Relaxed point defects in Lu2Si2O7 (C2/m)

Each is one defect in a periodic cell, named by the atoms that it adds and removes. Nearby atoms may have rearranged, and its site needn't be the most stable one. Unless it was free, the lattice is the bulk crystal's, which may come from another functional.

One O vacancy (Lu16O55Si16), relaxed in r2SCAN:
87
Lattice="4.7896 0 9.2386 6.7578 8.8304 -0.0089 -18.3053 0 -9.2209" pbc="T T T"
Si -13.843 4.394 -7.322
Si -13.616 0 -6.497
Si -10.236 4.394 -6.514
O -13.027 4.389 -5.919
O -13.932 1.331 -5.612
O -10.521 3.05 -5.631
O -10.532 5.724 -5.612
O -7.175 7.499 -5.621
Lu -9.098 1.682 -4.658
Lu -12.525 2.698 -4.594
Lu -5.767 6.133 -4.602
Lu -9.179 7.137 -4.617
O -11.099 1.335 -3.605
O -7.765 3.073 -3.625
O -7.787 5.749 -3.604
O -4.342 7.495 -3.614
O -8.614 0 -3.313
O -5.272 4.449 -3.282
Si -11.428 0 -2.724
Si -8.077 4.403 -2.726
O -13.023 0 -2.382
O -9.645 4.39 -2.299
O -2.887 4.441 -2.307
O -6.267 0 -2.216
Si -7.861 0 -1.873
Si -4.455 4.427 -1.88
O -10.675 0 -1.284
O -3.863 0 -1.294
O -7.259 4.381 -1.324
O -0.501 4.449 -1.333
O -1.364 1.345 -1.051
O -8.19 1.335 -0.992
O -11.525 3.073 -0.973
O -4.744 3.082 -1.002
O 2.014 5.749 -1.011
O -4.767 5.758 -0.981
O -8.122 7.486 -1.042
O -1.432 7.495 -1.001
Lu -3.352 1.693 0.011
Lu -6.765 2.698 -0.004
Lu -0.025 2.743 -0.014
Lu -6.783 6.088 -0.005
Lu -0.007 6.133 -0.012
Lu 3.405 7.137 0.002
Lu -10.192 1.682 0.061
Lu -3.434 7.148 0.052
O -5.357 1.331 1.015
O -8.769 3.05 1.034
O -2 3.106 1.006
O 4.758 5.724 0.997
O -2.011 5.78 1.025
O 1.401 7.499 1.006
O 1.206 1.317 1.065
O -5.551 7.513 1.073
O -2.665 0 1.284
O -6.263 4.389 1.322
O 0.495 4.441 1.313
O -9.675 0 1.362
Si -5.673 0 1.9
Si -2.295 4.436 1.908
Si 0.774 0 1.97
O -7.25 0 2.321
O -3.871 4.415 2.316
O 2.887 4.415 2.307
Si -1.758 0 2.654
Si 1.311 4.436 2.716
O -4.824 0 3.279
O 1.681 0 3.34
O -1.479 4.441 3.31
O -2.191 1.317 3.559
O 1.016 3.106 3.617
O 1.027 5.78 3.598
O 4.567 7.513 3.55
Lu 2.368 1.693 4.612
Lu -0.959 2.743 4.637
Lu 5.799 6.088 4.629
Lu 2.45 7.148 4.572
O 3.76 3.082 5.626
O 3.783 5.758 5.605
O 0.38 1.345 5.675
O 7.138 7.486 5.666
O 2.879 0 5.918
O 6.275 4.381 5.948
Si 3.471 4.427 6.503
Si 0.086 0 6.555
Si 3.719 0 7.307
Si 7.092 4.403 7.35
